Relaxed structures from a DFT study of these cases:
- bis(ethylcyclopentadienyl)ruthenium adsorbed on a full inhibitor layer of butanoic acid (bound by nPrCOOH + OH* → C4H7O2* + H2O; 3.4 per nm²) on amorphous SiO2 with 4.1 OH per nm²
- the reaction [C4H7O2]* + Ru(EtCp)2 → EtCp* + [C4H7O2]Ru(EtCp) (Ru(EtCp)2 = bis(ethylcyclopentadienyl)ruthenium) at a full inhibitor layer of butanoic acid (bound by nPrCOOH + OH* → C4H7O2* + H2O; 3.4 per nm²) on amorphous SiO2 with 4.1 OH per nm²
- the reaction O-H* + Ru(EtCp)2 → O-Ru(EtCp)* + EtCpH (Ru(EtCp)2 = bis(ethylcyclopentadienyl)ruthenium) at a full inhibitor layer of butanoic acid (bound by nPrCOOH + OH* → C4H7O2* + H2O; 3.4 per nm²) on amorphous SiO2 with 4.1 OH per nm²
- bis(ethylcyclopentadienyl)ruthenium adsorbed on a full inhibitor layer of butanoic acid (bound by nPrCOOH + OH* → C4H7O2* + H2O; 3.4 per nm²), less one molecule per cell, on amorphous SiO2 with 4.1 OH per nm²
- the reaction O-H* + Ru(EtCp)2 → O-Ru(EtCp)* + EtCpH (Ru(EtCp)2 = bis(ethylcyclopentadienyl)ruthenium) at a full inhibitor layer of butanoic acid (bound by nPrCOOH + OH* → C4H7O2* + H2O; 3.4 per nm²), less one molecule per cell, on amorphous SiO2 with 4.1 OH per nm²
- the reaction [C4H7O2]* + Ru(EtCp)2 → EtCp* + [C4H7O2]Ru(EtCp) (Ru(EtCp)2 = bis(ethylcyclopentadienyl)ruthenium) at a full inhibitor layer of butanoic acid (bound by nPrCOOH + OH* → C4H7O2* + H2O; 3.4 per nm²), less one molecule per cell, on amorphous SiO2 with 4.1 OH per nm²

They can include metastable forms and reference structures, such as a clean host or a free molecule. Learned potentials proposed many of the starting structures, and made any amorphous part.

A slab (C27H50O65RuSi29), relaxed in r2SCAN+rVV10 with the first 34 atoms held:
172
Lattice="12.0481 0 0 -0.1842 12.0409 0 0 0 30" pbc="T T F"
H 6.495 8.504 6
H 1.397 2.37 6.221
H 5.891 4.253 6.189
H 11.44 11.547 6.235
O 0.269 11.591 6.618
O 0.771 2.226 6.933
O 8.161 3.645 7.092
H 10.633 4.226 7.212
Si 6.606 3.958 7.436
Si 6.571 8.685 7.449
Si 0.771 0.764 7.654
O 7.192 10.182 7.744
H 2.94 4.14 7.884
Si 9.444 3.98 8.027
O 5.941 2.668 8.148
O 7.549 7.546 8.092
O 5.076 8.57 8.086
O 2.237 0.405 8.21
O 6.488 5.182 8.481
O 9.145 0.083 8.704
O 11.695 0.874 8.784
O 9.067 5.368 8.81
O 3.884 10.753 8.875
O 9.703 2.679 8.951
Si 7.654 6.183 8.968
Si 7.948 10.878 9.001
Si 3.326 0.06 9.346
Si 10.2 1.178 9.301
Si 4.285 9.267 9.312
O 8.806 9.659 9.647
O 2.968 8.441 9.835
O 6.863 11.426 10.101
O 5.329 9.28 10.562
O 2.308 11.819 10.685
Si 3.008 4.303 9.331
O 3.001 5.896 9.482
O 4.475 1.166 9.664
Si 5.362 2.521 9.671
O 4.378 3.751 9.99
O 1.798 3.6 10.151
O 7.33 6.432 10.531
Si 2.839 7.031 10.59
O 6.51 2.65 10.839
O 10.313 1.067 10.904
Si 9.211 9.467 11.207
O 1.391 6.803 11.296
O 10.706 9.985 11.438
O 11.735 3.23 11.544
O 4.119 7.041 11.601
O 9.057 3.166 11.729
Si 1.3 3.305 11.666
O 9.012 7.962 11.735
Si 7.114 11.464 11.709
Si 10.453 2.337 11.91
Si 4.95 8.422 11.928
Si 7.622 2.46 12.009
Si 7.654 7.093 11.966
Si 2.001 0.298 12.132
O 7.874 0.869 12.106
O 8.235 10.393 12.09
O 1.992 1.933 12.209
O 0.299 11.844 12.261
O 6.41 8.017 12.463
O 1.649 4.576 12.641
Si 1.119 6.114 12.746
Si 11.452 10.606 12.722
O 5.881 11.182 12.724
O 3.911 9.281 12.818
O 7.909 6.014 13.132
O 2.723 11.602 13.248
O 11.634 6.116 13.321
O 0.299 9.373 13.255
O 10.693 1.796 13.406
H 4.444 3.123 13.394
O 7.278 2.852 13.559
H 4.395 5.822 13.707
O 1.873 7.152 13.757
O 10.411 11.218 13.832
Si 3.315 10.264 13.953
C 4.228 3.654 14.311
Si 1.104 8.476 14.334
Si 10.284 0.655 14.448
Si 5.886 11.31 14.355
C 4.219 5.084 14.475
O 6.169 0.817 14.745
Si 8.052 6.252 14.746
Si 7.407 1.836 14.821
Si 11.178 6.515 14.845
O 8.754 0.934 14.885
O 2.233 9.485 14.9
O 7.192 10.466 14.925
O 4.503 10.751 14.93
O 9.608 6.71 14.995
O 5.037 7.971 15.048
O 1.098 0.682 15.1
O 7.242 7.631 15.162
O -0.051 7.862 15.311
O 10.279 3.753 15.405
C 3.912 3.052 15.566
O 7.531 5.079 15.647
Ru 5.697 4.22 15.685
C 6.03 7.825 15.715
H 3.906 1.991 15.765
C 3.925 5.349 15.842
H 9.642 10.21 15.751
O 11.061 0.681 15.918
O 11.723 5.388 15.934
C 0.355 0.519 16.035
C 11.13 4.19 16.139
H 8.738 8.829 16.221
C 7.612 10.59 16.208
O 7.226 2.624 16.261
H 3.84 6.331 16.277
C 3.759 4.091 16.533
C 8.899 9.878 16.481
H 2.53 11.399 16.894
O 6.969 11.205 17.027
H 0.633 3.168 17.125
C 6.051 7.895 17.217
H 2.699 1.051 17.318
C 0.777 0.116 17.416
C 11.663 3.507 17.363
H 4.773 9.61 17.372
C 6.995 2.029 17.52
H 11.051 2.623 17.534
H 6.992 8.347 17.541
H 11.328 9.107 17.521
C 2.286 0.079 17.595
H 8.957 1.248 17.605
H 6.102 6.851 17.558
H 3.937 8.093 17.591
H 0.145 11.175 17.612
C 4.863 8.623 17.832
O 5.885 1.877 17.92
C 9.393 10.028 17.91
C 3.435 3.929 17.982
H 0.3 0.794 18.133
H 2.369 4.149 18.115
H 9.743 11.053 18.066
H 10.125 8.005 18.158
C 10.499 9.03 18.228
C 8.264 1.78 18.265
H 3.588 2.887 18.268
H 8.715 2.769 18.424
H 0.301 5.258 18.414
C 11.703 4.397 18.606
H 8.555 9.89 18.6
H 4.083 5.889 18.663
H 5.305 4.622 18.821
H 10.701 4.8 18.79
C 4.238 4.837 18.907
C 2.504 11.773 19.019
H 3.59 11.753 19.12
H 10.892 9.178 19.236
H 7.648 0.049 19.34
C 5.026 8.761 19.339
H 2.118 10.792 19.311
C 8.034 1.043 19.575
H 5.902 9.371 19.575
H 2.299 0.465 19.731
H 1.149 3.242 19.677
C 0.138 3.627 19.827
H 5.161 7.787 19.817
H 4.158 9.241 19.792
H 10.121 0.495 19.853
H 3.941 4.69 19.948
H 11.538 2.773 20.033
H 7.249 1.554 20.138
C 9.298 0.947 20.415
H 9.626 1.936 20.745
H 0.15 4.259 20.716
H 9.135 0.34 21.306

A slab (C20H42O65Si29), relaxed in r2SCAN+rVV10 with the first 34 atoms held:
156
Lattice="12.0481 0 0 -0.1842 12.0409 0 0 0 30" pbc="T T F"
H 6.495 8.504 6
H 1.397 2.37 6.221
H 5.891 4.253 6.189
H 11.44 11.547 6.235
O 0.269 11.591 6.618
O 0.771 2.226 6.933
O 8.161 3.645 7.092
H 10.633 4.226 7.212
Si 6.606 3.958 7.436
Si 6.571 8.685 7.449
Si 0.771 0.764 7.654
O 7.192 10.182 7.744
H 2.94 4.14 7.884
Si 9.444 3.98 8.027
O 5.941 2.668 8.148
O 7.549 7.546 8.092
O 5.076 8.57 8.086
O 2.237 0.405 8.21
O 6.488 5.182 8.481
O 9.145 0.083 8.704
O 11.695 0.874 8.784
O 9.067 5.368 8.81
O 3.884 10.753 8.875
O 9.703 2.679 8.951
Si 7.654 6.183 8.968
Si 7.948 10.878 9.001
Si 3.326 0.06 9.346
Si 10.2 1.178 9.301
Si 4.285 9.267 9.312
O 8.806 9.659 9.647
O 2.968 8.441 9.835
O 6.863 11.426 10.101
O 5.329 9.28 10.562
O 2.308 11.819 10.685
Si 3.004 4.305 9.338
O 2.972 5.898 9.502
O 4.466 1.169 9.662
Si 5.36 2.52 9.664
O 4.381 3.755 9.983
O 1.803 3.603 10.173
O 7.286 6.479 10.502
Si 2.835 7.037 10.61
O 6.529 2.622 10.797
O 10.354 1.104 10.902
Si 9.212 9.47 11.206
O 1.412 6.814 11.373
O 10.705 10 11.433
O 11.74 3.287 11.582
O 4.131 7.045 11.601
Si 1.307 3.332 11.693
O 9.027 7.955 11.714
Si 7.129 11.481 11.71
O 9.047 3.174 11.761
Si 10.46 2.366 11.925
Si 7.684 7.07 11.941
Si 4.993 8.398 11.924
Si 7.613 2.442 11.99
Si 2.015 0.311 12.129
O 7.956 0.865 12.061
O 8.194 10.352 12.084
O 1.985 1.943 12.229
O 0.325 11.853 12.335
O 6.427 7.945 12.524
O 1.711 4.584 12.681
Si 11.438 10.612 12.733
Si 1.192 6.126 12.839
O 5.901 11.296 12.759
O 8.033 5.871 12.945
O 4.02 9.263 12.888
O 0.334 9.389 13.224
O 2.772 11.642 13.247
O 10.732 1.802 13.402
O 7.105 2.79 13.493
O 11.752 6.088 13.515
O 1.948 7.205 13.813
O 10.345 11.217 13.776
Si 3.386 10.311 13.946
Si 1.154 8.548 14.335
Si 10.287 0.647 14.431
Si 5.962 11.338 14.399
Si 8.525 5.766 14.479
O 9.195 4.317 14.672
Si 7.415 1.914 14.835
O 9.608 6.952 14.789
O 6.235 0.807 14.939
O 8.787 1.045 14.883
Si 11.194 6.684 14.939
O 2.289 9.555 14.884
O 7.218 10.426 14.892
O 4.564 10.755 14.949
O 7.136 6.026 15.321
O 0.012 8.005 15.35
H 9.662 4.089 15.495
O 11.329 0.603 15.712
H 2.296 1.85 15.766
H 5.161 7.829 15.842
H 1.877 0.154 15.925
H 4.809 6.135 16.036
O 7.221 2.952 16.094
O 11.37 5.631 16.177
C 7.768 10.264 16.152
O 11.126 2.758 16.292
O 8.928 9.996 16.254
C 11.694 1.703 16.414
C 6.818 6.704 16.441
C 2.082 1.063 16.498
C 5.338 6.969 16.506
H 4.171 0.594 16.82
H 5.955 9.758 17.108
H 6.374 11.453 17.182
C 0.828 1.444 17.298
C 10.596 5.706 17.32
O 7.63 7.062 17.256
H 3.325 8.727 17.324
C 6.792 10.444 17.275
C 3.287 0.852 17.403
C 7.227 2.563 17.396
H 2.716 7.074 17.37
O 9.788 4.85 17.547
H 10.464 7.771 17.583
O 7.525 1.443 17.729
H 1.006 2.345 17.886
C 4.814 7.261 17.903
C 3.384 7.782 17.87
H 0.572 0.63 17.983
H 3.512 1.755 17.978
H 5.803 3.983 17.959
H 3.105 0.045 18.116
H 7.459 4.526 18.108
C 10.848 6.917 18.161
H 11.929 7.079 18.234
C 6.798 3.676 18.302
H 5.474 7.982 18.39
H 4.873 6.349 18.506
C 7.398 10.267 18.655
H 8.279 10.909 18.733
H 7.742 9.235 18.763
H 2.998 7.95 18.877
H 9.106 6.703 19.372
C 10.174 6.872 19.522
H 6.088 11.67 19.648
H 10.015 9.019 19.745
H 5.497 10.007 19.68
C 6.396 10.626 19.743
H 8.736 2.338 19.835
C 6.798 3.303 19.777
H 6.228 2.38 19.915
H 10.552 6.015 20.087
H 8.778 4.059 20.213
C 8.203 3.141 20.344
H 6.268 4.087 20.326
C 10.404 8.161 20.297
H 11.468 8.336 20.472
H 6.823 10.491 20.738
H 9.908 8.133 21.268
H 8.17 2.906 21.409

A slab (C34H60O65RuSi29), relaxed in r2SCAN+rVV10 with the first 34 atoms held:
189
Lattice="12.0481 0 0 -0.1842 12.0409 0 0 0 30" pbc="T T F"
H 6.495 8.504 6
H 1.397 2.37 6.221
H 5.891 4.253 6.189
H 11.44 11.547 6.236
O 0.269 11.591 6.618
O 0.771 2.226 6.933
O 8.161 3.645 7.092
H 10.633 4.226 7.212
Si 6.606 3.958 7.436
Si 6.571 8.685 7.449
Si 0.771 0.764 7.654
O 7.192 10.182 7.744
H 2.94 4.14 7.884
Si 9.444 3.98 8.027
O 5.941 2.668 8.148
O 7.549 7.546 8.092
O 5.076 8.57 8.086
O 2.237 0.405 8.21
O 6.488 5.182 8.481
O 9.145 0.083 8.704
O 11.695 0.874 8.784
O 9.067 5.368 8.81
O 3.884 10.753 8.875
O 9.703 2.679 8.951
Si 7.654 6.183 8.968
Si 7.948 10.878 9.001
Si 3.326 0.06 9.346
Si 10.2 1.178 9.301
Si 4.285 9.267 9.312
O 8.806 9.659 9.647
O 2.968 8.441 9.835
O 6.863 11.426 10.101
O 5.329 9.28 10.562
O 2.308 11.819 10.685
Si 2.98 4.299 9.333
O 2.995 5.895 9.482
O 4.476 1.159 9.66
Si 5.354 2.521 9.67
O 4.341 3.731 9.988
O 1.742 3.638 10.154
O 7.28 6.477 10.504
Si 2.835 7.03 10.586
O 6.494 2.655 10.831
O 10.293 1.068 10.901
Si 9.198 9.487 11.22
O 1.386 6.801 11.298
O 10.673 10.025 11.5
O 11.705 3.188 11.626
O 4.11 7.045 11.605
O 9.023 3.169 11.747
Si 1.261 3.309 11.67
O 9.002 7.967 11.725
Si 7.111 11.486 11.711
Si 7.656 7.086 11.938
Si 4.973 8.403 11.916
Si 10.396 2.287 11.982
Si 7.588 2.466 12.023
Si 1.982 0.334 12.103
O 7.873 0.88 12.097
O 8.187 10.373 12.102
O 2.028 1.965 12.193
O 0.272 11.936 12.222
O 6.404 7.96 12.523
O 1.638 4.58 12.658
Si 11.465 10.683 12.747
O 5.879 11.24 12.748
Si 1.126 6.122 12.751
O 3.994 9.278 12.86
O 7.956 5.895 12.979
O 0.462 9.472 13.106
O 2.682 11.632 13.249
O 11.658 6.136 13.375
O 10.517 1.747 13.456
O 7.139 2.824 13.55
O 1.892 7.167 13.75
Si 3.347 10.315 13.916
O 10.558 11.239 13.956
Si 1.157 8.556 14.227
Si 5.922 11.328 14.378
H 3.688 4.035 14.472
Si 8.402 5.886 14.522
H 2.785 1.684 14.633
O 9.55 7.028 14.748
Si 10.487 0.668 14.755
Si 11.132 6.742 14.797
O 6.278 0.786 14.884
O 0.218 1.257 14.95
Si 7.47 1.887 14.856
O 8.999 4.444 14.896
O 2.322 9.472 14.86
O 4.498 10.81 14.923
O 8.833 1.069 14.99
H 4.919 2.884 14.981
H 1.39 3.751 15.041
O 7.1 10.34 14.96
O -0.056 8.066 15.198
C 3.984 3.351 15.272
O 7.001 6.296 15.328
H 4.376 6.222 15.382
C 2.9 2.312 15.515
C 0.332 2.181 15.821
C 1.583 3.003 15.824
H 9.364 4.288 15.784
H 4.508 7.918 15.787
H 1.028 11.505 15.856
O 11.393 5.66 16.014
O 7.267 2.822 16.216
H 4.169 3.945 16.172
C 4.369 6.922 16.219
C 7.37 9.975 16.243
H 3.189 1.649 16.338
H 2.192 6.977 16.289
H 9.863 10.977 16.301
O 8.396 9.404 16.497
H 0.475 9.984 16.507
O 11.398 2.503 16.555
C 6.911 6.517 16.648
C 10.332 11.946 16.555
H 1.636 3.564 16.756
C 0.762 11.004 16.786
C 3.039 6.852 16.961
H 5.404 9.759 16.978
C 10.727 5.73 17.209
C 5.505 6.597 17.176
H 2.82 10.499 17.183
H 6.036 11.365 17.165
C 6.311 10.306 17.261
C 6.732 2.533 17.423
O 7.881 6.587 17.366
H 10.345 7.767 17.412
C 11.582 11.62 17.36
H 8.771 1.033 17.515
H 2.925 5.879 17.451
O 5.885 1.692 17.606
O 10.05 4.801 17.56
H 5.321 5.607 17.619
C 9.7 0.506 17.668
H 2.976 7.623 17.735
C 1.975 10.95 17.704
H -0.092 7.311 17.927
C 10.906 7.005 17.975
H 5.527 7.288 18.024
H 2.271 11.955 18.015
H 7.231 4.439 18.198
H 0.443 4.315 18.34
Ru 11.572 1.566 18.53
H 8.415 3.227 18.472
C 7.331 3.394 18.499
H 1.784 10.357 18.603
C 6.708 9.984 18.691
C 11.223 11.467 18.718
H 7.054 8.948 18.75
C 10.111 0.002 18.909
H 2.33 2.475 18.89
H 7.566 10.602 18.97
C 0.357 3.536 19.08
C 1.343 2.532 19.326
H 9.361 6.546 19.367
C 10.378 6.94 19.399
H 4.701 9.575 19.407
H 9.797 9.019 19.469
H 11.815 10.987 19.482
C 5.545 10.228 19.645
H 5.189 11.259 19.569
H 9.568 0.05 19.842
H 5.669 3.098 19.825
H 7.061 0.99 19.86
C 6.761 3.135 19.885
C 11.255 3.291 19.872
H 10.358 3.888 19.888
H 10.981 6.237 19.983
C 10.391 8.313 20.054
H 11.409 8.707 20.119
C 0.802 1.634 20.298
H 1.978 12.037 20.281
C 7.289 1.845 20.499
H 7.016 3.98 20.531
H 8.375 1.901 20.615
C 11.526 2.099 20.615
H 5.83 10.043 20.682
C 1.543 0.541 20.995
H 9.982 8.277 21.065
H 10.866 1.632 21.332
H 0.646 11.867 21.416
H 6.855 1.656 21.483
H 3.163 1.8 21.704
C 2.425 1.107 22.111
H 2.959 0.305 22.624
H 1.827 1.647 22.848

A slab (C23H44O63Si29), relaxed in r2SCAN+rVV10 with the first 34 atoms held:
159
Lattice="12.0481 0 0 -0.1842 12.0409 0 0 0 30" pbc="T T F"
H 6.495 8.504 6
H 1.397 2.37 6.221
H 5.891 4.253 6.189
H 11.44 11.547 6.236
O 0.269 11.591 6.618
O 0.771 2.226 6.933
O 8.161 3.645 7.092
H 10.633 4.226 7.212
Si 6.606 3.958 7.436
Si 6.571 8.685 7.449
Si 0.771 0.764 7.654
O 7.192 10.182 7.744
H 2.94 4.14 7.884
Si 9.444 3.98 8.027
O 5.941 2.668 8.148
O 7.549 7.546 8.092
O 5.076 8.57 8.086
O 2.237 0.405 8.21
O 6.488 5.182 8.481
O 9.145 0.083 8.704
O 11.695 0.874 8.784
O 9.067 5.368 8.81
O 3.884 10.753 8.875
O 9.703 2.679 8.951
Si 7.654 6.183 8.968
Si 7.948 10.878 9.001
Si 3.326 0.06 9.346
Si 10.2 1.178 9.301
Si 4.285 9.267 9.312
O 8.806 9.659 9.647
O 2.968 8.441 9.835
O 6.863 11.426 10.101
O 5.329 9.28 10.562
O 2.308 11.819 10.685
Si 3.011 4.3 9.33
O 3.006 5.895 9.476
O 4.471 1.163 9.661
Si 5.363 2.515 9.667
O 4.377 3.744 9.989
O 1.79 3.608 10.143
O 7.287 6.471 10.508
Si 2.847 7.027 10.584
O 6.531 2.624 10.801
O 10.34 1.102 10.907
Si 9.196 9.469 11.213
O 1.407 6.801 11.306
O 10.684 10 11.468
O 11.73 3.278 11.565
O 4.127 7.039 11.593
Si 1.298 3.321 11.661
O 9.008 7.954 11.725
Si 7.113 11.48 11.71
O 9.038 3.166 11.797
Si 10.454 2.357 11.942
Si 7.659 7.08 11.948
Si 4.973 8.402 11.921
Si 7.596 2.44 12.014
Si 1.996 0.298 12.124
O 7.93 0.862 12.084
O 8.174 10.349 12.086
O 1.977 1.931 12.188
O 0.312 11.832 12.339
O 6.407 7.96 12.524
O 1.715 4.579 12.639
O 5.863 11.284 12.731
Si 1.183 6.119 12.766
Si 11.397 10.622 12.776
O 3.983 9.256 12.875
O 7.968 5.901 12.992
O 0.25 9.383 13.317
O 2.734 11.625 13.259
O 10.756 1.83 13.429
O 11.724 6.091 13.39
O 7.064 2.794 13.508
O 1.926 7.193 13.753
O 10.33 11.268 13.814
Si 3.35 10.288 13.951
Si 1.126 8.502 14.349
Si 5.925 11.329 14.369
Si 10.332 0.706 14.522
Si 8.465 5.782 14.518
H 0.757 2.869 14.554
H 1.824 1.518 14.832
Si 7.393 1.908 14.843
O 9.015 4.293 14.757
O 9.646 6.868 14.823
O 7.189 10.413 14.838
O 6.222 0.79 14.906
O 8.796 1.107 14.892
Si 11.221 6.564 14.873
O 2.266 9.511 14.889
O 4.536 10.743 14.938
H 3.041 3.633 15.127
C 1.318 2.349 15.34
O 7.125 6.198 15.407
O 0.041 7.854 15.376
H 9.407 4.109 15.644
H 4.694 7.373 15.572
H 4.555 5.651 15.832
H -0.163 11.811 15.812
C 2.365 3.292 15.914
O 11.517 5.338 15.924
C 11.457 0.663 16.027
C 7.675 10.115 16.086
O 7.165 2.865 16.175
O 8.823 9.8 16.212
C 0.357 1.795 16.331
H 1.897 4.174 16.358
C 4.57 6.613 16.35
H 2.403 6.717 16.427
H 2.96 2.798 16.686
C 7.121 6.397 16.738
H 5.836 9.524 16.937
C 10.932 5.043 17.118
C 3.259 6.83 17.094
O 10.076 4.196 17.184
C 6.664 10.196 17.192
H 6.234 11.202 17.178
C 10.742 0.437 17.326
C 5.752 6.654 17.308
C 7.171 2.316 17.42
O 8.126 6.36 17.408
H 3.211 7.828 17.537
H 9.8 11.723 17.467
O 7.414 1.151 17.61
C 0.204 2.127 17.634
H 5.809 7.614 17.829
H 3.147 6.1 17.901
H 11.259 6.883 18.047
H 5.622 5.921 18.111
C 11.219 1.308 18.238
H 0.777 2.881 18.16
H 5.847 3.734 18.184
H 0.503 5.736 18.265
C 11.458 5.826 18.272
H 7.536 4.141 18.398
C 6.817 3.317 18.476
H 7.673 8.891 18.569
C 7.244 9.897 18.563
H 8.073 10.585 18.745
H 10.901 1.382 19.269
H 9.769 5.531 19.539
H 5.351 9.373 19.501
C 10.855 5.426 19.606
C 6.196 10.051 19.656
H 5.801 11.069 19.672
H 8.592 1.581 19.794
H 11.053 4.365 19.784
H 6.109 1.869 19.889
C 6.77 2.74 19.883
C 8.142 2.351 20.419
H 8.814 3.213 20.426
H 6.314 3.485 20.541
H 11.187 7.33 20.588
H 6.615 9.838 20.641
C 11.403 6.271 20.746
H 0.44 6.164 20.832
H 8.07 1.968 21.438
H 10.963 5.979 21.701

A molecule (C11H16O2Ru), relaxed in r2SCAN+rVV10:
30
C11H16O2Ru
C -1.724 -0.572 -4.771
C -1.42 -0.012 -3.389
C -0.139 -0.609 -2.799
C 0.163 -0.031 -1.438
O -0.694 -0.435 -0.499
O 1.071 0.742 -1.222
H -2.635 -0.136 -5.185
H -0.909 -0.366 -5.467
H -1.86 -1.655 -4.732
H -2.251 -0.212 -2.709
H -1.312 1.076 -3.444
H -0.26 -1.692 -2.704
H 0.71 -0.406 -3.452
Ru -0.874 0.024 1.374
C -0.613 -0.105 3.496
C 0.627 0.177 2.818
C 1.858 -0.665 2.874
C 2.783 -0.498 1.675
C 0.451 1.426 2.116
C -0.894 1.873 2.346
C -1.539 0.928 3.212
H -0.814 -0.994 4.076
H 2.397 -0.418 3.799
H 1.553 -1.711 2.975
H 3.191 0.513 1.626
H 2.25 -0.678 0.741
H 3.622 -1.191 1.74
H 1.177 1.901 1.475
H -1.347 2.76 1.93
H -2.567 0.968 3.537

A molecule (C11H16O2Ru), relaxed in r2SCAN+rVV10:
30
C11H16O2Ru
C -2.045 1.518 -4.808
C -1.53 1.49 -3.376
C -1.697 0.118 -2.742
C -1.215 0.013 -1.328
O -1.287 -1.101 -0.712
O -0.731 1.019 -0.717
H -1.921 2.505 -5.255
H -1.51 0.8 -5.434
H -3.106 1.265 -4.851
H -2.055 2.232 -2.77
H -0.475 1.773 -3.347
H -2.747 -0.196 -2.743
H -1.171 -0.654 -3.315
Ru -0.449 -0.194 1.024
C 0.169 -1.558 2.518
C 1.218 -0.623 2.195
C 2.575 -0.969 1.683
C 3.561 -1.219 2.828
C 0.749 0.698 2.526
C -0.597 0.586 2.969
C -0.957 -0.814 2.966
H 0.215 -2.627 2.374
H 2.504 -1.859 1.051
H 2.938 -0.156 1.049
H 3.223 -2.04 3.46
H 3.658 -0.332 3.456
H 4.549 -1.471 2.44
H 1.303 1.614 2.387
H -1.249 1.403 3.241
H -1.921 -1.218 3.233

A molecule (C11H16O2Ru), relaxed in r2SCAN+rVV10:
30
C11H16O2Ru
C -1.547 -1.516 -4.734
C -1.55 -1.308 -3.226
C -0.594 -0.203 -2.806
C -0.541 0.059 -1.332
O -1.242 -0.614 -0.513
O 0.223 0.974 -0.876
H -0.552 -1.788 -5.092
H -2.234 -2.311 -5.026
H -1.848 -0.607 -5.258
H -1.275 -2.233 -2.714
H -2.557 -1.063 -2.879
H 0.431 -0.421 -3.125
H -0.844 0.748 -3.29
Ru -0.501 0.592 1.093
C -0.436 -0.346 2.968
C 0.785 0.394 2.719
C 2.153 -0.197 2.641
C 3.1 0.563 1.719
C 0.429 1.778 2.587
C -0.991 1.873 2.683
C -1.527 0.563 2.948
H -0.499 -1.416 3.098
H 2.573 -0.238 3.654
H 2.059 -1.235 2.309
H 3.292 1.57 2.09
H 2.673 0.649 0.718
H 4.059 0.051 1.644
H 1.103 2.593 2.373
H -1.572 2.775 2.561
H -2.571 0.315 3.066
